Relaxed structures: P4/mbm RbAlF4(100) on P21/m HfS3(001)

3 cells of RbAlF4(100) on 5 of HfS3(001), with [010] along [100]; the film is strained by +0.4% and −4.0% in the plane and +1.0% along its normal. The learned potential PET-MAD placed the film on the substrate, for up to three pairs of terminations. DFT then relaxed up to 6 Å on each side of the interface, with the rest of the substrate held and the rest of the film rigid, and the same atoms of each slab alone.

The interface (24 Al, 96 F, 30 Hf, 24 Rb and 90 S atoms), relaxed in r2SCAN+rVV10:
264
Lattice="0 5.0957 0 -17.9544 0 0 0 0 60.48" pbc="T T F"
S -17.055 4.937 7.147
S -13.464 4.937 7.147
S -9.873 4.937 7.147
S -6.282 4.937 7.147
S -2.692 4.937 7.147
S -17.061 1.917 7.156
S -13.471 1.917 7.156
S -9.88 1.917 7.156
S -6.289 1.917 7.156
S -2.698 1.917 7.156
Hf -15.263 0.877 8.705
Hf -11.672 0.877 8.705
Hf -8.081 0.877 8.705
Hf -4.49 0.877 8.705
Hf -0.899 0.877 8.705
S -15.262 3.425 9.606
S -11.671 3.425 9.606
S -8.081 3.425 9.606
S -4.49 3.425 9.606
S -0.899 3.425 9.606
S -17.058 0.874 10.554
S -13.467 0.874 10.554
S -9.876 0.874 10.554
S -6.285 0.874 10.554
S -2.694 0.874 10.554
Hf -17.057 3.424 11.451
Hf -13.466 3.424 11.451
Hf -9.875 3.424 11.451
Hf -6.284 3.424 11.451
Hf -2.693 3.424 11.451
S -15.261 2.38 12.996
S -11.67 2.38 12.996
S -8.079 2.38 12.996
S -4.489 2.38 12.996
S -0.898 2.38 12.996
S -15.261 4.452 13.012
S -11.67 4.452 13.012
S -8.079 4.452 13.012
S -4.489 4.452 13.012
S -0.898 4.452 13.012
S -17.057 1.025 16.054
S -13.466 1.025 16.054
S -9.875 1.025 16.054
S -6.284 1.025 16.054
S -2.693 1.025 16.054
S -17.057 3.098 16.069
S -13.466 3.098 16.069
S -9.875 3.098 16.069
S -6.284 3.098 16.069
S -2.693 3.098 16.069
Hf -15.261 2.054 17.615
Hf -11.67 2.054 17.615
Hf -8.079 2.054 17.615
Hf -4.489 2.054 17.615
Hf -0.898 2.054 17.615
S -15.261 4.603 18.516
S -11.67 4.603 18.516
S -8.079 4.603 18.516
S -4.489 4.603 18.516
S -0.898 4.603 18.516
S -17.057 2.053 19.468
S -13.466 2.053 19.468
S -9.875 2.053 19.468
S -6.284 2.053 19.468
S -2.693 2.053 19.468
Hf -17.057 4.602 20.369
Hf -13.466 4.602 20.369
Hf -9.875 4.602 20.369
Hf -6.284 4.602 20.369
Hf -2.693 4.602 20.369
S -15.261 0.535 21.93
S -11.67 0.535 21.93
S -8.079 0.535 21.93
S -4.489 0.535 21.93
S -0.898 0.535 21.93
S -15.261 3.558 21.915
S -11.67 3.558 21.915
S -8.079 3.558 21.915
S -4.489 3.558 21.915
S -0.898 3.558 21.915
S -17.057 2.203 24.973
S -13.466 2.203 24.973
S -9.875 2.203 24.973
S -6.284 2.203 24.973
S -2.693 2.203 24.973
S -17.057 4.276 24.988
S -13.466 4.276 24.988
S -9.875 4.276 24.988
S -6.284 4.276 24.988
S -2.693 4.276 24.988
Hf -15.261 3.232 26.533
Hf -11.67 3.232 26.533
Hf -8.079 3.232 26.533
Hf -4.489 3.232 26.533
Hf -0.898 3.232 26.533
S -15.26 0.681 27.433
S -11.668 0.686 27.442
S -8.082 0.686 27.439
S -4.486 0.681 27.438
S -0.9 0.689 27.445
S -17.055 3.236 28.388
S -13.465 3.232 28.388
S -9.875 3.237 28.392
S -6.284 3.234 28.387
S -2.694 3.236 28.392
Hf -17.047 0.69 29.292
Hf -13.472 0.68 29.294
Hf -9.874 0.694 29.295
Hf -6.281 0.684 29.291
Hf -2.7 0.69 29.301
S -11.684 1.739 30.838
S -8.072 1.741 30.828
S -15.25 1.766 30.786
S -4.499 1.773 30.788
S -0.895 4.745 30.847
S -0.891 1.727 30.853
S -15.266 4.783 30.904
S -11.662 4.754 30.873
S -8.085 4.758 30.863
S -4.491 4.789 30.917
F -10.018 2.657 33.581
F -2.349 0.851 33.711
F -16.124 2.682 33.652
F -4.049 2.73 33.691
F -14.293 0.926 33.794
F -8.232 0.894 33.894
Rb -12.869 3.495 33.97
Rb -6.824 3.479 33.965
Rb -0.935 3.474 34.081
F -11.439 0.781 34.434
F -5.436 0.774 34.45
F -17.445 0.741 34.494
Al -15.8 1.24 34.549
Al -9.783 1.238 34.539
Al -3.79 1.243 34.54
F -15.461 4.79 35.555
F -9.523 4.78 35.557
F -3.473 4.803 35.567
F -15.448 2.14 36.037
F -9.506 2.142 36.036
F -3.414 2.136 36.036
F -5.392 3.592 36.74
F -17.379 3.618 36.77
F -11.412 3.623 36.801
Rb -6.748 1.087 36.949
Rb -12.717 1.099 36.961
Rb -0.735 1.101 37
Al -15.667 3.715 37.019
Al -9.694 3.714 37.024
Al -3.686 3.713 37.017
F -13.94 3.708 37.192
F -7.959 3.697 37.171
F -1.956 3.721 37.203
F -15.823 0.112 38.072
F -9.827 0.112 38.074
F -3.86 0.103 38.075
F -15.816 2.672 38.545
F -9.824 2.674 38.55
F -3.839 2.667 38.538
F -17.502 1.145 39.609
F -11.517 1.145 39.609
F -5.532 1.145 39.609
Al -15.767 1.155 39.593
F -14.031 1.164 39.577
Al -9.782 1.155 39.593
F -8.046 1.164 39.577
Al -3.797 1.155 39.593
F -2.061 1.164 39.577
Rb -12.774 3.702 39.593
Rb -6.79 3.702 39.593
Rb -0.805 3.702 39.593
F -15.747 4.731 40.63
F -9.762 4.731 40.63
F -3.778 4.731 40.63
F -15.75 2.183 41.117
F -9.765 2.183 41.117
F -3.78 2.183 41.117
F -17.502 3.695 42.136
F -11.517 3.695 42.136
F -5.532 3.695 42.136
Rb -12.776 1.154 42.155
Rb -6.791 1.154 42.155
Rb -0.806 1.154 42.155
Al -15.767 3.703 42.155
F -14.031 3.71 42.172
Al -9.782 3.703 42.155
F -8.046 3.71 42.172
Al -3.797 3.703 42.155
F -2.061 3.71 42.172
F -15.784 0.126 43.193
F -9.8 0.126 43.193
F -3.815 0.126 43.193
F -15.787 2.673 43.678
F -9.802 2.673 43.678
F -3.817 2.673 43.678
F -17.502 1.145 44.733
F -11.517 1.145 44.733
F -5.532 1.145 44.733
Al -15.767 1.155 44.717
F -14.031 1.164 44.7
Al -9.782 1.155 44.717
F -8.046 1.164 44.7
Al -3.797 1.155 44.717
F -2.061 1.164 44.7
Rb -12.774 3.702 44.717
Rb -6.79 3.702 44.717
Rb -0.805 3.702 44.717
F -15.747 4.731 45.753
F -9.762 4.731 45.753
F -3.778 4.731 45.753
F -15.75 2.183 46.24
F -9.765 2.183 46.24
F -3.78 2.183 46.24
Rb -12.776 1.154 47.279
Rb -6.791 1.154 47.279
Rb -0.806 1.154 47.279
F -17.502 3.695 47.26
Al -15.767 3.703 47.278
F -14.031 3.71 47.296
F -11.517 3.695 47.26
Al -9.782 3.703 47.278
F -8.046 3.71 47.296
F -5.532 3.695 47.26
Al -3.797 3.703 47.278
F -2.061 3.71 47.296
F -15.814 0.109 48.361
F -9.829 0.109 48.361
F -3.844 0.109 48.361
F -15.826 2.649 48.805
F -9.842 2.649 48.805
F -3.857 2.649 48.805
F -13.921 1.168 49.686
F -7.937 1.168 49.686
F -1.952 1.168 49.686
Al -15.652 1.171 49.874
Al -9.667 1.171 49.874
Al -3.682 1.171 49.874
Rb -12.691 3.648 49.9
Rb -6.707 3.648 49.9
Rb -0.722 3.648 49.9
F -17.36 1.062 50.158
F -11.375 1.062 50.158
F -5.391 1.062 50.158
F -15.396 4.715 50.898
F -9.412 4.715 50.898
F -3.427 4.715 50.898
F -15.435 2.264 51.332
F -9.45 2.264 51.332
F -3.465 2.264 51.332
F -17.43 3.296 52.407
F -11.445 3.296 52.407
F -5.461 3.296 52.407
Al -15.783 3.795 52.372
Al -9.798 3.795 52.372
Al -3.814 3.795 52.372
Rb -12.88 0.957 52.879
Rb -6.896 0.957 52.879
Rb -0.911 0.957 52.879
F -14.305 3.439 53.161
F -8.32 3.439 53.161
F -2.336 3.439 53.161
F -16.108 0.131 53.295
F -10.123 0.131 53.295
F -4.138 0.131 53.295

The strained slab of P4/mbm RbAlF4(100) alone (24 Al, 96 F and 24 Rb atoms), relaxed in r2SCAN+rVV10:
144
Lattice="0 5.0957 0 -17.9544 0 0 0 0 33.6" pbc="T T F"
F -16.167 2.683 6.976
F -10.175 2.685 6.975
F -4.195 2.683 6.975
F -14.36 0.902 7.086
F -8.373 0.9 7.089
F -2.39 0.901 7.086
Rb -12.933 3.502 7.367
Rb -6.953 3.502 7.366
Rb -0.967 3.501 7.36
F -17.477 0.746 7.86
F -5.507 0.748 7.86
F -11.494 0.753 7.86
Al -15.834 1.248 7.881
Al -3.863 1.249 7.881
Al -9.848 1.25 7.882
F -15.474 4.807 8.91
F -9.496 4.808 8.909
F -3.505 4.808 8.91
F -15.451 2.163 9.357
F -9.465 2.163 9.359
F -3.481 2.162 9.358
F -17.392 3.62 10.121
F -11.408 3.618 10.123
F -5.422 3.621 10.121
Rb -12.743 1.106 10.346
Rb -6.752 1.108 10.347
Rb -0.77 1.107 10.346
Al -15.68 3.724 10.368
Al -9.696 3.724 10.368
Al -3.71 3.724 10.368
F -13.949 3.711 10.54
F -7.965 3.715 10.538
F -1.98 3.712 10.54
F -15.831 0.112 11.432
F -9.847 0.114 11.432
F -3.861 0.113 11.432
F -15.822 2.67 11.889
F -9.836 2.669 11.889
F -3.853 2.669 11.889
F -14.042 1.171 12.937
F -8.057 1.171 12.937
F -2.073 1.171 12.937
F -17.514 1.152 12.969
Al -15.778 1.162 12.953
F -11.529 1.152 12.969
Al -9.793 1.162 12.953
F -5.544 1.152 12.969
Al -3.809 1.162 12.953
Rb -12.786 3.709 12.953
Rb -6.801 3.709 12.953
Rb -0.816 3.709 12.953
F -15.759 4.737 13.99
F -9.774 4.737 13.99
F -3.789 4.737 13.99
F -15.762 2.19 14.477
F -9.777 2.19 14.477
F -3.792 2.19 14.477
Rb -12.787 1.161 15.515
Rb -6.803 1.161 15.515
Rb -0.818 1.161 15.515
F -17.514 3.702 15.496
Al -15.778 3.71 15.515
F -14.042 3.716 15.532
F -11.529 3.702 15.496
Al -9.793 3.71 15.515
F -8.057 3.716 15.532
F -5.544 3.702 15.496
Al -3.809 3.71 15.515
F -2.073 3.716 15.532
F -15.796 0.132 16.553
F -9.811 0.132 16.553
F -3.826 0.132 16.553
F -15.798 2.68 17.038
F -9.814 2.68 17.038
F -3.829 2.68 17.038
F -17.514 1.152 18.093
Al -15.778 1.162 18.077
F -14.042 1.171 18.061
F -11.529 1.152 18.093
Al -9.793 1.162 18.077
F -8.057 1.171 18.061
F -5.544 1.152 18.093
Al -3.809 1.162 18.077
F -2.073 1.171 18.061
Rb -12.786 3.709 18.077
Rb -6.801 3.709 18.077
Rb -0.816 3.709 18.077
F -15.759 4.737 19.113
F -9.774 4.737 19.113
F -3.789 4.737 19.113
F -15.762 2.19 19.601
F -9.777 2.19 19.601
F -3.792 2.19 19.601
Rb -12.787 1.161 20.639
Rb -6.803 1.161 20.639
Rb -0.818 1.161 20.639
F -17.514 3.702 20.62
Al -15.778 3.71 20.639
F -11.529 3.702 20.62
Al -9.793 3.71 20.639
F -5.544 3.702 20.62
Al -3.809 3.71 20.639
F -14.042 3.716 20.656
F -8.057 3.716 20.656
F -2.073 3.716 20.656
F -15.825 0.116 21.721
F -9.841 0.116 21.721
F -3.856 0.116 21.721
F -15.838 2.655 22.165
F -9.853 2.655 22.165
F -3.868 2.655 22.165
F -13.933 1.174 23.046
F -7.948 1.174 23.046
F -1.964 1.174 23.046
Al -15.664 1.178 23.234
Al -9.679 1.178 23.234
Al -3.694 1.178 23.234
Rb -12.703 3.655 23.26
Rb -6.718 3.655 23.26
Rb -0.734 3.655 23.26
F -17.372 1.069 23.518
F -11.387 1.069 23.518
F -5.402 1.069 23.518
F -15.408 4.722 24.258
F -9.423 4.722 24.258
F -3.438 4.722 24.258
F -15.446 2.27 24.692
F -9.461 2.27 24.692
F -3.477 2.27 24.692
Al -15.795 3.802 25.732
Al -9.81 3.802 25.732
Al -3.825 3.802 25.732
F -17.442 3.303 25.767
F -11.457 3.303 25.767
F -5.472 3.303 25.767
Rb -12.892 0.964 26.239
Rb -6.907 0.964 26.239
Rb -0.922 0.964 26.239
F -14.317 3.446 26.521
F -8.332 3.446 26.521
F -2.347 3.446 26.521
F -16.12 0.137 26.655
F -10.135 0.137 26.655
F -4.15 0.137 26.655

The interface (24 Al, 96 F, 30 Hf, 24 Rb and 90 S atoms), relaxed in r2SCAN+rVV10:
264
Lattice="0 5.0957 0 -17.9544 0 0 0 0 60.48" pbc="T T F"
S -17.061 1.917 6.932
S -13.471 1.917 6.932
S -9.88 1.917 6.932
S -6.289 1.917 6.932
S -2.698 1.917 6.932
S -17.055 4.937 6.922
S -13.464 4.937 6.922
S -9.873 4.937 6.922
S -6.282 4.937 6.922
S -2.692 4.937 6.922
Hf -15.263 0.877 8.481
Hf -11.672 0.877 8.481
Hf -8.081 0.877 8.481
Hf -4.49 0.877 8.481
Hf -0.899 0.877 8.481
S -15.262 3.425 9.382
S -11.671 3.425 9.382
S -8.081 3.425 9.382
S -4.49 3.425 9.382
S -0.899 3.425 9.382
S -17.058 0.874 10.329
S -13.467 0.874 10.329
S -9.876 0.874 10.329
S -6.285 0.874 10.329
S -2.694 0.874 10.329
Hf -17.057 3.424 11.226
Hf -13.466 3.424 11.226
Hf -9.875 3.424 11.226
Hf -6.284 3.424 11.226
Hf -2.693 3.424 11.226
S -15.261 2.38 12.772
S -11.67 2.38 12.772
S -8.079 2.38 12.772
S -4.489 2.38 12.772
S -0.898 2.38 12.772
S -15.261 4.452 12.787
S -11.67 4.452 12.787
S -8.079 4.452 12.787
S -4.489 4.452 12.787
S -0.898 4.452 12.787
S -17.057 1.025 15.83
S -13.466 1.025 15.83
S -9.875 1.025 15.83
S -6.284 1.025 15.83
S -2.693 1.025 15.83
S -17.057 3.098 15.845
S -13.466 3.098 15.845
S -9.875 3.098 15.845
S -6.284 3.098 15.845
S -2.693 3.098 15.845
Hf -15.261 2.054 17.39
Hf -11.67 2.054 17.39
Hf -8.079 2.054 17.39
Hf -4.489 2.054 17.39
Hf -0.898 2.054 17.39
S -15.261 4.603 18.292
S -11.67 4.603 18.292
S -8.079 4.603 18.292
S -4.489 4.603 18.292
S -0.898 4.603 18.292
S -17.057 2.053 19.244
S -13.466 2.053 19.244
S -9.875 2.053 19.244
S -6.284 2.053 19.244
S -2.693 2.053 19.244
Hf -17.057 4.602 20.145
Hf -13.466 4.602 20.145
Hf -9.875 4.602 20.145
Hf -6.284 4.602 20.145
Hf -2.693 4.602 20.145
S -15.261 0.535 21.706
S -11.67 0.535 21.706
S -8.079 0.535 21.706
S -4.489 0.535 21.706
S -0.898 0.535 21.706
S -15.261 3.558 21.69
S -11.67 3.558 21.69
S -8.079 3.558 21.69
S -4.489 3.558 21.69
S -0.898 3.558 21.69
S -17.057 2.203 24.748
S -13.466 2.203 24.748
S -9.875 2.203 24.748
S -6.284 2.203 24.748
S -2.693 2.203 24.748
S -17.057 4.276 24.764
S -13.466 4.276 24.764
S -9.875 4.276 24.764
S -6.284 4.276 24.764
S -2.693 4.276 24.764
Hf -15.261 3.232 26.309
Hf -11.67 3.232 26.309
Hf -8.079 3.232 26.309
Hf -4.489 3.232 26.309
Hf -0.898 3.232 26.309
S -15.26 0.69 27.207
S -11.666 0.684 27.22
S -8.083 0.686 27.212
S -4.485 0.689 27.213
S -0.901 0.681 27.22
S -17.056 3.228 28.163
S -13.466 3.232 28.163
S -9.874 3.228 28.168
S -6.285 3.232 28.161
S -2.694 3.227 28.168
Hf -17.046 0.679 29.067
Hf -13.475 0.688 29.068
Hf -9.869 0.677 29.073
Hf -6.285 0.691 29.063
Hf -2.699 0.676 29.075
S -11.664 1.718 30.636
S -0.898 1.721 30.619
S -15.25 4.692 30.55
S -11.68 4.733 30.622
S -8.064 4.721 30.596
S -4.508 4.693 30.56
S -0.892 4.738 30.632
S -15.266 1.675 30.684
S -8.083 1.705 30.65
S -4.487 1.676 30.69
F -9.73 3.793 33.232
F -3.676 3.687 33.331
F -15.767 3.686 33.372
F -14.006 0.49 33.593
F -2.011 0.545 33.617
F -7.957 0.524 33.718
Rb -6.379 2.865 33.713
Rb -12.43 2.855 33.832
Rb -0.455 2.858 33.881
F -5.014 0.427 34.407
Al -15.377 5.005 34.422
Al -9.386 5.006 34.415
Al -3.376 5.008 34.408
F -17.005 0.459 34.469
F -11.019 0.453 34.453
F -8.849 3.746 35.545
F -14.757 3.825 35.601
F -2.792 3.829 35.605
F -15.021 1.164 35.797
F -3.076 1.16 35.806
F -9.086 1.097 35.869
F -16.871 2.709 36.588
F -10.911 2.685 36.629
F -4.907 2.715 36.59
Rb -12.262 0.072 36.926
Rb -6.301 0.08 36.883
Rb -0.302 0.072 36.93
Al -15.177 2.593 36.94
Al -3.212 2.594 36.942
Al -9.21 2.578 36.95
F -13.458 2.533 37.186
F -7.484 2.545 37.164
F -1.488 2.53 37.176
F -15.327 4.063 38.049
F -9.34 4.076 38.033
F -3.351 4.064 38.05
F -15.423 1.518 38.414
F -9.428 1.536 38.447
F -3.449 1.52 38.417
Al -15.313 0.047 39.538
Al -9.328 0.047 39.538
Al -3.343 0.047 39.538
F -13.577 0.056 39.522
F -7.592 0.056 39.522
F -1.607 0.056 39.522
Rb -12.321 2.594 39.538
Rb -6.336 2.594 39.538
Rb -0.351 2.594 39.538
F -17.048 0.037 39.554
F -11.063 0.037 39.554
F -5.079 0.037 39.554
F -15.293 3.622 40.575
F -9.309 3.622 40.575
F -3.324 3.622 40.575
F -15.296 1.075 41.062
F -9.311 1.075 41.062
F -3.327 1.075 41.062
Rb -12.322 0.046 42.101
Rb -6.337 0.046 42.101
Rb -0.352 0.046 42.101
F -17.048 2.587 42.081
Al -15.313 2.595 42.1
F -13.577 2.601 42.117
F -11.063 2.587 42.081
Al -9.328 2.595 42.1
F -7.592 2.601 42.117
F -5.079 2.587 42.081
Al -3.343 2.595 42.1
F -1.607 2.601 42.117
F -15.331 4.113 43.138
F -9.346 4.113 43.138
F -3.361 4.113 43.138
F -15.333 1.565 43.623
F -9.348 1.565 43.623
F -3.363 1.565 43.623
F -13.577 0.056 44.646
F -7.592 0.056 44.646
F -1.607 0.056 44.646
F -17.048 0.037 44.678
Al -15.313 0.047 44.662
F -11.063 0.037 44.678
Al -9.328 0.047 44.662
F -5.079 0.037 44.678
Al -3.343 0.047 44.662
Rb -12.321 2.594 44.662
Rb -6.336 2.594 44.662
Rb -0.351 2.594 44.662
F -15.293 3.622 45.699
F -9.309 3.622 45.699
F -3.324 3.622 45.699
F -15.296 1.075 46.186
F -9.311 1.075 46.186
F -3.327 1.075 46.186
Rb -12.322 0.046 47.224
Rb -6.337 0.046 47.224
Rb -0.352 0.046 47.224
F -17.048 2.587 47.205
Al -15.313 2.595 47.224
F -13.577 2.601 47.241
F -11.063 2.587 47.205
Al -9.328 2.595 47.224
F -7.592 2.601 47.241
F -5.079 2.587 47.205
Al -3.343 2.595 47.224
F -1.607 2.601 47.241
F -15.414 4.074 48.345
F -9.429 4.074 48.345
F -3.444 4.074 48.345
F -15.329 1.521 48.733
F -9.344 1.521 48.733
F -3.36 1.521 48.733
F -13.457 0.002 49.601
F -7.472 0.002 49.601
F -1.488 0.002 49.601
Al -15.182 0.037 49.828
Al -9.197 0.037 49.828
Al -3.212 0.037 49.828
Rb -12.26 2.622 49.845
Rb -6.276 2.622 49.845
Rb -0.291 2.622 49.845
F -16.878 0.141 50.181
F -10.893 0.141 50.181
F -4.909 0.141 50.181
F -15.029 3.67 50.941
F -9.044 3.67 50.941
F -3.059 3.67 50.941
F -14.799 1.223 51.224
F -8.814 1.223 51.224
F -2.829 1.223 51.224
F -16.99 3.014 52.322
F -11.005 3.014 52.322
F -5.021 3.014 52.322
Al -15.362 2.459 52.372
Al -9.377 2.459 52.372
Al -3.392 2.459 52.372
Rb -12.389 0.287 52.939
Rb -6.404 0.287 52.939
Rb -0.419 0.287 52.939
F -13.947 3.051 53.119
F -7.962 3.051 53.119
F -1.977 3.051 53.119
F -15.739 1.221 53.529
F -9.754 1.221 53.529
F -3.769 1.221 53.529

The strained slab of P4/mbm RbAlF4(100) alone (24 Al, 96 F and 24 Rb atoms), relaxed in r2SCAN+rVV10:
144
Lattice="0 5.0957 0 -17.9544 0 0 0 0 33.6" pbc="T T F"
F -15.723 3.77 6.672
F -9.738 3.771 6.671
F -3.753 3.77 6.672
F -13.953 0.518 7.086
F -7.968 0.518 7.087
F -1.983 0.518 7.086
Rb -12.384 2.845 7.243
Rb -6.399 2.845 7.242
Rb -0.414 2.845 7.242
Al -15.361 5.005 7.824
Al -9.376 5.005 7.824
Al -3.391 5.005 7.824
F -16.993 0.449 7.882
F -11.008 0.449 7.882
F -5.023 0.449 7.882
F -14.81 3.766 8.971
F -8.826 3.767 8.972
F -2.84 3.768 8.973
F -15.041 1.119 9.258
F -9.056 1.117 9.26
F -3.071 1.118 9.259
F -16.887 2.685 10.024
F -10.903 2.685 10.025
F -4.918 2.685 10.024
Rb -12.276 0.072 10.338
Rb -6.291 0.072 10.338
Rb -0.306 0.072 10.338
Al -15.189 2.579 10.363
Al -9.205 2.579 10.364
Al -3.219 2.579 10.363
F -13.465 2.545 10.589
F -7.481 2.545 10.589
F -1.496 2.545 10.589
F -15.33 4.066 11.457
F -9.345 4.066 11.456
F -3.36 4.066 11.456
F -15.416 1.524 11.852
F -9.432 1.523 11.852
F -3.447 1.523 11.851
F -13.581 0.05 12.944
F -7.596 0.05 12.944
F -1.611 0.05 12.944
F -17.052 0.031 12.976
Al -15.317 0.041 12.96
F -11.067 0.031 12.976
Al -9.332 0.041 12.96
F -5.082 0.031 12.976
Al -3.347 0.041 12.96
Rb -12.325 2.588 12.96
Rb -6.34 2.588 12.96
Rb -0.355 2.588 12.96
F -15.297 3.616 13.996
F -9.312 3.616 13.996
F -3.328 3.616 13.996
F -15.3 1.069 14.483
F -9.315 1.069 14.483
F -3.331 1.069 14.483
Rb -12.326 0.04 15.522
Rb -6.341 0.04 15.522
Rb -0.356 0.04 15.522
F -17.052 2.581 15.503
Al -15.317 2.589 15.521
F -13.581 2.596 15.539
F -11.067 2.581 15.503
Al -9.332 2.589 15.521
F -7.596 2.596 15.539
F -5.082 2.581 15.503
Al -3.347 2.589 15.521
F -1.611 2.596 15.539
F -15.334 4.107 16.559
F -9.35 4.107 16.559
F -3.365 4.107 16.559
F -15.337 1.559 17.044
F -9.352 1.559 17.044
F -3.367 1.559 17.044
F -17.052 0.031 18.099
Al -15.317 0.041 18.084
F -13.581 0.05 18.067
F -11.067 0.031 18.099
Al -9.332 0.041 18.084
F -7.596 0.05 18.067
F -5.082 0.031 18.099
Al -3.347 0.041 18.084
F -1.611 0.05 18.067
Rb -12.325 2.588 18.083
Rb -6.34 2.588 18.083
Rb -0.355 2.588 18.083
F -15.297 3.616 19.12
F -9.312 3.616 19.12
F -3.328 3.616 19.12
F -15.3 1.069 19.607
F -9.315 1.069 19.607
F -3.331 1.069 19.607
Rb -12.326 0.04 20.646
Rb -6.341 0.04 20.646
Rb -0.356 0.04 20.646
F -17.052 2.581 20.626
Al -15.317 2.589 20.645
F -11.067 2.581 20.626
Al -9.332 2.589 20.645
F -5.082 2.581 20.626
Al -3.347 2.589 20.645
F -13.581 2.596 20.663
F -7.596 2.596 20.663
F -1.611 2.596 20.663
F -15.418 4.068 21.766
F -9.433 4.068 21.766
F -3.448 4.068 21.766
F -15.333 1.516 22.155
F -9.348 1.516 22.155
F -3.364 1.516 22.155
F -13.461 5.092 23.023
F -7.476 5.092 23.023
F -1.492 5.092 23.023
Al -15.186 0.032 23.25
Al -9.201 0.032 23.25
Al -3.216 0.032 23.25
Rb -12.264 2.616 23.267
Rb -6.279 2.616 23.267
Rb -0.295 2.616 23.267
F -16.882 0.136 23.602
F -10.897 0.136 23.602
F -4.912 0.136 23.602
F -15.033 3.665 24.363
F -9.048 3.665 24.363
F -3.063 3.665 24.363
F -14.802 1.218 24.645
F -8.818 1.218 24.645
F -2.833 1.218 24.645
F -16.994 3.008 25.744
F -11.009 3.008 25.744
F -5.025 3.008 25.744
Al -15.366 2.453 25.794
Al -9.381 2.453 25.794
Al -3.396 2.453 25.794
Rb -12.393 0.281 26.361
Rb -6.408 0.281 26.361
Rb -0.423 0.281 26.361
F -13.951 3.045 26.541
F -7.966 3.045 26.541
F -1.981 3.045 26.541
F -15.743 1.215 26.95
F -9.758 1.215 26.95
F -3.773 1.215 26.95
